Relaxed structures from a DFT study of an N vacancy near the interface of SiO2 on the polar faces of GaN

They can include metastable forms and reference structures, such as a clean host or a free molecule. Learned potentials proposed many of the starting structures, and made any amorphous part.

A periodic cell (Ga79H6N74O73Si33, charge -1), relaxed in r2SCAN:
265
Lattice="11.4786 0 0 -0.4415 11.4701 0 0.483 -0.349 25.1699" pbc="T T T"
N 2.314 8.877 0.428
N 8.471 7.242 0.498
N 4.601 11.148 0.603
N 9.393 4.217 0.685
N 6.261 4.913 0.734
N 3.236 5.76 0.717
N 0.135 6.508 0.706
N 5.415 8.04 0.679
N 1.901 0.501 0.84
N 1.021 3.502 0.849
N 10.725 9.61 0.801
N 7.729 10.401 0.825
N 10.323 1.228 0.897
N 7.204 1.966 0.895
N 4.125 2.758 0.973
Ga 10.278 7.777 1.23
Ga 4.082 9.378 1.223
Ga 8.026 5.468 1.262
Ga 1.895 7.089 1.271
Ga 7.2 8.593 1.307
Ga 1.044 10.125 1.314
Ga 6.766 0.154 1.389
Ga 3.729 0.919 1.364
Ga 8.985 2.472 1.441
Ga 11.13 4.771 1.367
Ga 5.013 6.229 1.381
Ga 0.573 1.739 1.505
Ga 5.893 3.23 1.542
Ga 2.772 4.027 1.452
Ga 9.464 10.927 1.485
N 8.075 5.539 3.236
N 1.919 7.068 3.249
N 10.29 7.817 3.201
N 7.185 8.586 3.242
N 4.099 9.345 3.216
N 6.755 0.16 3.338
N 3.69 0.924 3.334
N 11.15 4.752 3.317
N 5.009 6.275 3.319
N 1.04 10.105 3.269
N 0.591 1.712 3.421
N 8.957 2.479 3.387
N 2.771 4.007 3.38
N 9.426 10.883 3.402
N 5.881 3.239 3.451
Ga 0.134 6.548 3.904
Ga 8.531 7.324 3.87
Ga 5.425 8.072 3.922
Ga 2.358 8.84 3.933
Ga 10.756 9.579 3.933
Ga 1.921 0.411 3.972
Ga 10.291 1.209 4.03
Ga 7.197 1.936 4.021
Ga 4.096 2.715 4.018
Ga 1 3.51 4.018
Ga 9.373 4.287 3.983
Ga 6.358 5.039 4.026
Ga 3.24 5.795 3.97
Ga 7.643 10.352 3.961
Ga 4.551 11.105 3.966
N 8.556 7.411 5.774
N 1.903 0.409 5.919
N 7.173 1.937 5.946
N 0.99 3.492 5.948
N 9.353 4.294 5.925
N 3.267 5.771 5.913
N 0.147 6.531 5.869
N 5.436 8.054 5.888
N 2.36 8.837 5.891
N 10.774 9.609 5.876
N 7.639 10.369 5.906
N 4.548 11.098 5.925
N 10.283 1.201 5.968
N 4.087 2.718 5.959
N 6.39 5.039 5.977
Ga 1.927 7.037 6.512
Ga 10.306 7.835 6.498
Ga 7.202 8.583 6.529
Ga 9.421 10.848 6.536
Ga 6.757 0.151 6.572
Ga 3.662 0.911 6.564
Ga 0.592 1.693 6.577
Ga 8.93 2.496 6.553
Ga 5.876 3.249 6.583
Ga 2.751 4.008 6.578
Ga 11.115 4.749 6.572
Ga 5.039 6.264 6.617
Ga 4.126 9.308 6.576
Ga 1.034 10.102 6.574
Ga 8.154 5.703 6.69
N 1.956 6.999 8.438
N 10.323 7.817 8.445
N 6.753 0.095 8.524
N 3.628 0.866 8.511
N 0.589 1.661 8.532
N 8.884 2.418 8.472
N 5.787 3.147 8.509
N 2.679 3.993 8.517
N 11.003 4.698 8.515
N 7.199 8.546 8.49
N 4.134 9.263 8.547
N 1.027 10.078 8.546
N 9.435 10.806 8.483
N 5.095 6.177 8.582
Ga 8.517 7.14 8.91
Ga 10.247 1.171 9.022
Ga 0.153 6.486 8.983
Ga 7.129 1.902 9.142
Ga 4.011 2.697 9.081
Ga 2.333 8.76 9.136
Ga 4.535 11.09 9.119
Ga 1.893 0.379 9.225
Ga 0.904 3.469 9.193
Ga 9.075 4.224 9.224
Ga 3.269 5.732 9.195
Ga 5.492 7.965 9.203
Ga 10.748 9.536 9.189
Ga 7.68 10.304 9.15
Ga 6.433 4.816 9.36
N 10.215 1.15 10.905
N 0.22 6.482 10.851
N 3.965 2.709 10.969
N 8.482 7.173 11.027
N 7.1 1.904 11.097
N 3.217 5.733 11.117
N 2.362 8.764 11.087
N 7.734 10.319 11.097
N 4.518 11.105 11.104
N 0.892 3.405 11.218
N 9.353 4.15 11.168
N 5.478 7.999 11.224
N 10.773 9.449 11.225
N 1.902 0.365 11.287
N 6.158 4.883 11.406
Ga 4.125 9.29 11.465
Ga 11.09 4.814 11.613
Ga 10.301 7.549 11.574
Ga 6.787 0.1 11.69
Ga 3.722 0.991 11.733
Ga 0.421 1.553 11.686
Ga 8.895 2.363 11.699
Ga 9.524 10.864 11.672
Ga 5.692 3.057 11.783
Ga 2.708 3.964 11.798
Ga 7.983 5.401 11.785
Ga 1.875 6.964 11.779
Ga 7.285 8.542 11.816
Ga 1.073 9.987 11.906
Ga 4.891 6.226 12.002
O 10.62 6.058 13.049
O 10.914 0.254 13.2
O 4.853 1.971 13.235
H 2.722 3.909 13.327
H 1.683 6.909 13.292
O 6.191 11.223 13.43
O 8.871 1.901 13.456
O 8.161 5.372 13.591
O 7.44 8.872 13.627
O 1.453 9.737 13.657
O 4.753 6.433 13.825
Si 9.607 5.581 14.235
Si 9.785 0.855 14.265
Si 7.068 10.268 14.376
Si 4.947 2.369 14.826
O 8.469 11.049 14.786
O 6.028 3.604 14.881
O 10.133 4.214 14.914
O 3.54 10.602 14.949
O 3.062 8.041 15.025
Si 2.347 9.486 14.955
Si 3.887 6.659 15.161
O 2.813 5.432 15.344
O 9.649 6.783 15.325
O 3.501 2.846 15.371
O 10.548 1.638 15.464
O 5.454 1.143 15.745
O 0.965 3.451 15.671
O 6.081 10.141 15.681
Si 10.868 3.171 15.901
Si 2.476 3.967 15.936
Si 4.744 11.021 15.957
O 7.349 5.821 16.056
Si 6.752 4.292 16.161
O 1.485 9.653 16.302
Si 8.511 6.915 16.449
O 4.757 6.762 16.572
O 7.881 3.272 16.696
O 8.166 8.493 16.651
O 10.451 9.891 16.855
O 5.603 4.411 17.307
O 10.331 3.339 17.444
O 2.587 4.059 17.527
Si 0.448 9.622 17.506
Si 8.972 9.642 17.477
O 4.239 10.767 17.477
O 8.03 10.945 17.675
Si 5.246 5.897 17.873
O 9.093 6.461 17.89
Si 8.807 3.183 18.031
O 0.501 8.186 18.284
O 0.855 10.815 18.544
O 6.574 6.39 18.716
O 8.568 1.796 18.809
Si 2.703 4.839 18.917
O 4.035 5.768 18.933
Si 4.838 -0.174 18.999
Si 7.963 0.309 18.985
O 9.339 9.196 19.001
O 8.346 4.335 19.088
Si 8.115 5.943 19.074
O 6.372 0.308 19.152
O 3.928 1.154 19.233
O 1.422 5.8 19.163
Si 0.971 7.303 19.564
O 2.826 3.642 19.977
O 3.984 10.065 19.997
Si 1.15 -0.153 20.084
O 2.266 8.024 20.209
O 1.626 1.373 20.339
Si 3.098 2.086 20.285
O 8.097 11.066 20.33
Si 9.388 10.101 20.353
O 8.587 6.593 20.469
O 10.643 11.109 20.494
O 11.217 7.148 20.628
Si 2.844 9.358 20.925
O 1.619 10.407 21.053
Si 9.758 7.361 21.289
O 9.445 8.944 21.462
O 3.992 2.189 21.624
O 5.336 0.038 22.341
O 3.246 8.915 22.439
Si 4.847 1.493 22.79
O 9.669 6.772 22.819
O 5.729 8.978 23.404
O 6.074 2.253 23.539
O 4.929 4.476 23.505
O 11.073 4.619 23.52
O 1.129 7.674 23.505
O 9.799 2.255 23.596
O 8.374 4.43 23.615
O 2.342 5.06 23.554
O 6.986 6.588 23.645
O 1.132 1.204 23.714
O 7.793 -0.224 23.776
O 4.288 6.92 23.79
Si 2.308 8.718 23.772
O 8.328 8.665 23.82
Ga 5.607 10.718 23.789
O 9.919 10.684 23.799
O 3.704 1.097 23.939
Ga 0.778 5.919 23.924
Si 8.538 7.08 23.936
O 1.696 10.232 23.857
Si 9.806 3.793 24.034
Ga 6.618 4.017 23.963
Ga 10.869 0.921 24.099
Si 3.79 5.394 24.093
Si 5.742 7.577 24.083
Si 8.455 10.202 24.228
Si 2.333 0.313 24.253
H 7.654 1.589 25.039
H 1.519 3.103 24.995
H 11.154 9.388 24.955
H 4.679 2.432 25.127

A periodic cell (Ga79H6N74O73Si33, charge +2, net moment 1 μB), relaxed in r2SCAN:
265
Lattice="11.4786 0 0 -0.4415 11.4701 0 0.483 -0.349 25.1699" pbc="T T T"
N 2.304 8.854 0.434
N 8.459 7.204 0.511
N 4.595 11.118 0.599
N 9.383 4.186 0.71
N 3.222 5.741 0.715
N 0.121 6.487 0.709
N 5.41 8.016 0.681
N 1.89 0.466 0.846
N 1.015 3.472 0.845
N 6.247 4.887 0.754
N 10.711 9.568 0.822
N 7.723 10.361 0.847
N 10.318 1.19 0.903
N 7.195 1.929 0.896
N 4.109 2.728 0.965
Ga 8.013 5.436 1.243
Ga 1.882 7.072 1.247
Ga 10.257 7.741 1.225
Ga 4.072 9.354 1.199
Ga 3.719 0.886 1.331
Ga 11.131 4.746 1.336
Ga 7.195 8.557 1.3
Ga 1.032 10.095 1.301
Ga 6.756 0.115 1.368
Ga 8.978 2.426 1.414
Ga 2.765 4.004 1.425
Ga 4.994 6.213 1.354
Ga 0.567 1.707 1.486
Ga 5.877 3.186 1.51
Ga 9.457 10.893 1.482
N 1.9 7.051 3.248
N 10.259 7.783 3.236
N 4.092 9.321 3.218
N 6.75 0.125 3.344
N 3.678 0.894 3.329
N 11.158 4.728 3.312
N 8.061 5.499 3.273
N 4.981 6.264 3.312
N 7.184 8.545 3.272
N 1.023 10.075 3.276
N 0.584 1.681 3.418
N 8.95 2.431 3.385
N 5.865 3.19 3.439
N 2.77 3.982 3.37
N 9.418 10.846 3.417
Ga 1.913 0.379 3.95
Ga 9.395 4.225 3.9
Ga 6.296 4.995 3.929
Ga 3.211 5.775 3.936
Ga 0.126 6.529 3.88
Ga 8.513 7.287 3.876
Ga 5.409 8.058 3.906
Ga 2.349 8.822 3.916
Ga 10.749 9.549 3.929
Ga 4.541 11.082 3.945
Ga 10.294 1.167 4.008
Ga 7.187 1.898 3.995
Ga 4.078 2.678 3.99
Ga 1.007 3.473 3.982
Ga 7.634 10.324 3.954
N 1.894 0.382 5.917
N 7.171 1.916 5.948
N 1.002 3.46 5.926
N 9.395 4.225 5.902
N 6.301 5 5.935
N 3.234 5.762 5.9
N 0.129 6.523 5.874
N 8.514 7.298 5.892
N 5.426 8.046 5.899
N 2.351 8.83 5.892
N 10.75 9.558 5.898
N 7.634 10.322 5.928
N 4.545 11.088 5.924
N 10.287 1.161 5.971
N 4.08 2.694 5.958
Ga 8.076 5.509 6.295
Ga 3.65 0.888 6.546
Ga 8.935 2.432 6.517
Ga 5.855 3.204 6.546
Ga 2.753 3.993 6.549
Ga 11.171 4.737 6.507
Ga 1.912 7.043 6.492
Ga 10.29 7.798 6.516
Ga 9.415 10.816 6.532
Ga 6.749 0.124 6.559
Ga 0.598 1.67 6.556
Ga 4.98 6.28 6.563
Ga 7.175 8.555 6.554
Ga 4.109 9.313 6.566
Ga 1.019 10.083 6.566
N 1.924 7.049 8.43
N 6.757 0.137 8.528
N 3.638 0.889 8.507
N 0.603 1.667 8.523
N 8.903 2.456 8.456
N 5.842 3.227 8.51
N 2.715 4.01 8.503
N 11.142 4.721 8.462
N 4.997 6.271 8.547
N 10.262 7.794 8.483
N 7.187 8.54 8.533
N 9.429 10.801 8.494
N 4.13 9.306 8.55
N 1.015 10.087 8.556
Ga 10.277 1.153 9.018
Ga 0.164 6.526 9.01
Ga 4.016 2.697 9.079
Ga 4.537 11.121 9.139
Ga 1.902 0.391 9.241
Ga 7.153 1.937 9.154
Ga 0.987 3.442 9.204
Ga 9.48 4.117 9.164
Ga 3.173 5.777 9.191
Ga 5.447 8.033 9.237
Ga 2.337 8.798 9.154
Ga 10.759 9.561 9.226
Ga 7.668 10.361 9.176
Ga 8.557 7.446 9.268
Ga 6.012 4.906 9.379
N 10.217 1.186 10.891
N 0.22 6.523 10.868
N 3.982 2.757 10.961
N 7.112 1.955 11.095
N 9.342 4.214 11.052
N 3.221 5.766 11.11
N 2.366 8.798 11.101
N 7.733 10.36 11.117
N 4.524 11.151 11.12
N 0.884 3.429 11.221
N 8.503 7.272 11.18
N 5.473 8.051 11.247
N 1.916 0.408 11.29
N 6.187 4.943 11.298
N 10.78 9.484 11.262
Ga 4.113 9.348 11.521
Ga 11.112 4.854 11.628
Ga 6.789 0.15 11.717
Ga 0.416 1.564 11.739
Ga 8.906 2.401 11.682
Ga 10.363 7.592 11.717
Ga 9.527 10.909 11.702
Ga 3.733 1.041 11.769
Ga 5.703 3.081 11.8
Ga 2.711 3.997 11.814
Ga 8.002 5.452 11.771
Ga 1.888 7.005 11.805
Ga 7.244 8.631 11.92
Ga 1.091 10.038 11.94
Ga 4.882 6.288 12.012
O 10.6 6.058 13.047
O 10.967 0.354 13.181
O 4.867 2.029 13.228
H 2.731 3.943 13.335
H 1.655 6.919 13.308
O 6.646 -0.184 13.448
O 8.935 2 13.438
O 8.171 5.298 13.545
O 7.419 8.93 13.699
O 1.472 9.781 13.674
O 4.816 6.374 13.816
Si 9.828 0.942 14.27
Si 9.583 5.582 14.256
Si 7.081 10.353 14.427
O 8.513 11.12 14.728
Si 4.955 2.427 14.844
O 6.056 3.639 14.863
O 10.142 4.244 14.931
O 3.166 8.083 14.879
Si 2.395 9.505 14.959
O 3.563 10.647 14.955
Si 3.932 6.683 15.146
O 3.502 2.917 15.34
O 2.823 5.491 15.323
O 9.614 6.837 15.267
O 10.589 1.692 15.471
O 0.979 3.524 15.673
O 6.11 10.243 15.726
O 5.442 1.2 15.754
Si 10.895 3.223 15.94
Si 2.49 4.033 15.949
O 7.374 5.848 16.01
Si 4.74 11.08 15.996
Si 6.773 4.325 16.162
O 1.55 9.571 16.315
Si 8.515 6.955 16.444
O 4.783 6.811 16.55
O 7.9 3.304 16.695
O 8.193 8.535 16.651
O 10.511 9.872 16.851
O 5.609 4.458 17.284
O 10.344 3.38 17.464
O 2.619 4.118 17.529
Si 0.5 9.593 17.521
Si 9.034 9.655 17.494
O 4.221 10.804 17.495
O 8.124 10.981 17.672
Si 5.266 5.946 17.865
O 9.117 6.472 17.862
Si 8.814 3.213 18.046
O 0.529 8.163 18.299
O 0.912 10.794 18.546
O 6.606 6.439 18.678
O 8.581 1.825 18.815
Si 2.746 4.871 18.938
O 4.061 5.827 18.924
Si 4.881 -0.174 19.028
Si 8.017 0.322 18.984
O 9.387 9.2 19.014
O 6.425 0.278 19.125
O 8.345 4.368 19.088
Si 8.137 5.977 19.062
O 1.456 5.803 19.218
O 3.994 1.16 19.291
Si 0.994 7.306 19.599
O 2.914 3.662 19.973
O 4.041 10.047 20.009
Si 1.198 -0.134 20.075
O 2.271 8.054 20.247
O 1.642 1.409 20.29
Si 3.125 2.101 20.296
O 8.152 11.088 20.332
Si 9.432 10.109 20.366
O 8.601 6.626 20.457
O 10.702 11.096 20.508
O 11.235 7.153 20.656
Si 2.88 9.384 20.938
O 1.699 10.481 21.069
Si 9.771 7.373 21.294
O 9.461 8.955 21.486
O 3.952 2.194 21.682
O 5.365 0.043 22.313
O 3.257 8.941 22.469
Si 4.839 1.474 22.799
O 9.672 6.75 22.82
O 5.741 8.955 23.4
O 4.926 4.464 23.508
O 1.127 7.644 23.503
O 6.052 2.23 23.585
O 9.766 2.216 23.637
O 11.073 4.574 23.55
O 2.329 5.03 23.561
O 1.129 1.195 23.734
O 8.372 4.423 23.653
O 6.976 6.551 23.65
O 7.795 -0.248 23.811
O 4.276 6.907 23.796
O 8.318 8.624 23.846
Si 2.293 8.701 23.763
O 9.922 10.64 23.832
Ga 5.609 10.697 23.752
Ga 0.766 5.896 23.9
Si 8.532 7.037 23.928
O 1.63 10.192 23.881
O 3.716 1.011 23.954
Si 9.797 3.76 24.045
Ga 6.609 3.997 23.951
Ga 10.864 0.884 24.083
Si 3.779 5.378 24.079
Si 5.738 7.553 24.071
Si 2.317 0.273 24.248
Si 8.451 10.163 24.237
H 7.645 1.548 25.038
H 1.511 3.068 24.99
H 11.139 9.347 24.975
H 4.675 2.404 25.118

A periodic cell (Ga79H6N74O73Si33, charge +3), relaxed in r2SCAN:
265
Lattice="11.4786 0 0 -0.4415 11.4701 0 0.483 -0.349 25.1699" pbc="T T T"
N 2.304 8.853 0.431
N 8.459 7.199 0.513
N 4.596 11.115 0.592
N 9.384 4.184 0.718
N 3.22 5.741 0.71
N 0.123 6.486 0.702
N 5.409 8.017 0.671
N 1.89 0.464 0.844
N 1.018 3.469 0.839
N 6.247 4.887 0.76
N 10.712 9.566 0.817
N 7.725 10.361 0.845
N 10.322 1.185 0.899
N 7.196 1.925 0.888
N 4.107 2.726 0.96
Ga 8.013 5.433 1.234
Ga 1.882 7.072 1.236
Ga 10.261 7.739 1.208
Ga 4.071 9.354 1.187
Ga 3.72 0.882 1.316
Ga 11.138 4.745 1.321
Ga 4.99 6.216 1.34
Ga 7.192 8.559 1.282
Ga 1.033 10.094 1.291
Ga 6.755 0.112 1.356
Ga 8.979 2.417 1.399
Ga 2.767 4.004 1.417
Ga 0.568 1.704 1.478
Ga 5.876 3.179 1.496
Ga 9.459 10.89 1.474
N 1.899 7.051 3.246
N 10.267 7.785 3.227
N 4.093 9.321 3.215
N 6.75 0.125 3.34
N 3.679 0.892 3.325
N 11.168 4.726 3.305
N 8.062 5.497 3.303
N 4.974 6.269 3.303
N 7.179 8.55 3.263
N 1.026 10.074 3.273
N 0.586 1.68 3.415
N 8.951 2.42 3.379
N 5.863 3.181 3.43
N 2.774 3.982 3.367
N 9.42 10.842 3.416
Ga 8.519 7.311 3.843
Ga 1.916 0.377 3.939
Ga 9.415 4.206 3.868
Ga 6.269 4.987 3.894
Ga 3.207 5.776 3.928
Ga 0.128 6.529 3.868
Ga 5.407 8.059 3.896
Ga 2.351 8.822 3.907
Ga 10.754 9.549 3.92
Ga 7.634 10.327 3.943
Ga 4.541 11.081 3.935
Ga 10.298 1.161 3.999
Ga 7.187 1.895 3.985
Ga 4.077 2.672 3.98
Ga 1.014 3.469 3.973
N 1.897 0.381 5.914
N 7.172 1.919 5.947
N 1.007 3.459 5.925
N 9.404 4.217 5.897
N 6.289 4.996 5.921
N 3.235 5.763 5.901
N 0.128 6.522 5.874
N 8.517 7.311 5.884
N 5.428 8.045 5.9
N 2.354 8.829 5.891
N 10.754 9.557 5.896
N 7.634 10.325 5.927
N 4.547 11.086 5.922
N 10.291 1.158 5.971
N 4.083 2.692 5.957
Ga 8.073 5.508 6.078
Ga 3.652 0.885 6.536
Ga 0.603 1.668 6.548
Ga 8.938 2.426 6.504
Ga 5.856 3.205 6.537
Ga 2.759 3.991 6.539
Ga 11.178 4.736 6.493
Ga 1.911 7.045 6.485
Ga 10.292 7.798 6.504
Ga 7.174 8.559 6.543
Ga 9.418 10.812 6.52
Ga 6.747 0.127 6.551
Ga 4.98 6.281 6.556
Ga 4.111 9.313 6.561
Ga 1.024 10.083 6.556
N 1.914 7.056 8.428
N 6.751 0.152 8.528
N 3.64 0.882 8.504
N 0.609 1.666 8.524
N 8.906 2.431 8.451
N 5.848 3.232 8.512
N 2.732 4.011 8.502
N 11.162 4.72 8.458
N 10.266 7.795 8.482
N 7.179 8.553 8.534
N 9.431 10.784 8.493
N 5.001 6.275 8.551
N 4.135 9.303 8.552
N 1.026 10.091 8.554
Ga 10.294 1.117 9.018
Ga 0.163 6.527 9.024
Ga 4.014 2.675 9.079
Ga 4.536 11.118 9.143
Ga 1.91 0.391 9.246
Ga 7.149 1.943 9.168
Ga 1.027 3.433 9.209
Ga 9.646 3.95 9.231
Ga 3.152 5.79 9.189
Ga 2.344 8.801 9.157
Ga 10.787 9.575 9.233
Ga 7.656 10.398 9.178
Ga 8.605 7.663 9.348
Ga 5.443 8.036 9.253
Ga 5.846 4.862 9.449
N 10.218 1.191 10.892
N 0.223 6.527 10.879
N 3.992 2.76 10.963
N 7.112 1.958 11.107
N 9.35 4.213 11.054
N 3.228 5.768 11.108
N 2.369 8.8 11.105
N 7.735 10.361 11.121
N 4.525 11.154 11.124
N 0.888 3.43 11.228
N 8.509 7.287 11.193
N 1.919 0.412 11.294
N 6.177 4.941 11.32
N 5.473 8.055 11.26
N 10.782 9.485 11.269
Ga 4.111 9.355 11.54
Ga 6.786 0.15 11.729
Ga 8.9 2.391 11.707
Ga 11.131 4.864 11.658
Ga 9.528 10.912 11.717
Ga 3.734 1.044 11.785
Ga 0.418 1.561 11.754
Ga 5.703 3.071 11.84
Ga 2.72 3.999 11.821
Ga 7.999 5.457 11.759
Ga 1.897 7.011 11.812
Ga 10.382 7.595 11.757
Ga 4.875 6.3 12.042
Ga 7.23 8.644 11.951
Ga 1.097 10.043 11.95
O 10.599 6.067 13.059
O 10.966 0.36 13.184
O 4.857 2.02 13.238
H 2.751 3.952 13.341
H 1.663 6.907 13.313
O 8.929 1.996 13.454
O 8.171 5.302 13.525
O 6.205 11.275 13.455
O 7.423 8.928 13.721
O 1.465 9.781 13.679
O 4.823 6.38 13.835
Si 9.83 0.942 14.288
Si 9.572 5.583 14.266
Si 7.08 10.353 14.449
O 8.517 11.117 14.732
Si 4.943 2.43 14.86
O 6.048 3.638 14.858
O 10.13 4.236 14.917
O 3.162 8.087 14.87
Si 2.392 9.509 14.968
O 3.563 10.649 14.951
Si 3.927 6.691 15.163
O 3.488 2.922 15.338
O 2.821 5.496 15.323
O 9.604 6.839 15.268
O 10.596 1.696 15.478
O 0.969 3.543 15.667
O 6.105 10.249 15.74
O 5.435 1.202 15.762
Si 10.89 3.231 15.944
Si 2.482 4.042 15.957
O 7.369 5.849 15.997
Si 4.73 11.083 16.007
Si 6.764 4.329 16.162
O 1.551 9.577 16.321
Si 8.504 6.958 16.449
O 4.775 6.824 16.563
O 7.89 3.308 16.694
O 8.188 8.537 16.654
O 10.51 9.863 16.846
O 5.594 4.466 17.275
O 10.333 3.393 17.462
O 2.61 4.122 17.534
Si 0.496 9.592 17.527
Si 9.037 9.654 17.499
O 4.201 10.807 17.499
O 8.13 10.983 17.669
Si 5.257 5.95 17.874
O 9.108 6.468 17.862
Si 8.804 3.215 18.048
O 0.531 8.158 18.297
O 0.898 10.792 18.553
O 6.6 6.439 18.678
O 8.577 1.825 18.809
Si 2.738 4.871 18.947
O 4.053 5.826 18.931
Si 4.878 -0.176 19.034
Si 8.016 0.321 18.981
O 9.394 9.202 19.018
O 6.424 0.272 19.111
O 8.333 4.367 19.091
Si 8.129 5.976 19.067
O 1.447 5.801 19.228
O 3.995 1.159 19.306
Si 0.991 7.307 19.602
O 2.909 3.659 19.976
O 4.045 10.041 20.009
Si 1.193 -0.135 20.083
O 1.635 1.409 20.293
Si 3.117 2.1 20.304
O 2.267 8.054 20.251
O 8.15 11.09 20.331
Si 9.429 10.11 20.372
O 8.597 6.624 20.46
O 10.701 11.091 20.529
O 11.23 7.163 20.658
Si 2.881 9.384 20.937
O 1.705 10.485 21.071
Si 9.765 7.375 21.293
O 9.442 8.953 21.492
O 3.939 2.199 21.695
O 5.37 0.05 22.3
O 3.259 8.945 22.47
Si 4.839 1.475 22.796
O 9.675 6.746 22.82
O 5.747 8.952 23.386
O 4.927 4.462 23.511
O 1.124 7.643 23.501
O 6.054 2.23 23.585
O 9.758 2.211 23.649
O 11.077 4.565 23.558
O 2.328 5.025 23.556
O 6.973 6.544 23.646
O 1.132 1.197 23.733
O 8.375 4.43 23.664
Ga 5.612 10.693 23.731
O 7.797 -0.253 23.808
O 4.274 6.906 23.79
Si 2.29 8.701 23.757
O 9.926 10.633 23.829
Ga 6.611 3.997 23.94
Ga 0.767 5.895 23.885
Si 8.531 7.026 23.923
O 8.317 8.615 23.86
O 1.621 10.188 23.884
O 3.723 0.998 23.956
Si 9.798 3.756 24.047
Ga 10.866 0.878 24.071
Si 3.777 5.377 24.071
Si 5.737 7.551 24.058
Si 2.318 0.27 24.242
Si 8.454 10.158 24.231
H 7.645 1.543 25.03
H 1.516 3.062 24.984
H 11.14 9.349 24.97
H 4.672 2.403 25.113
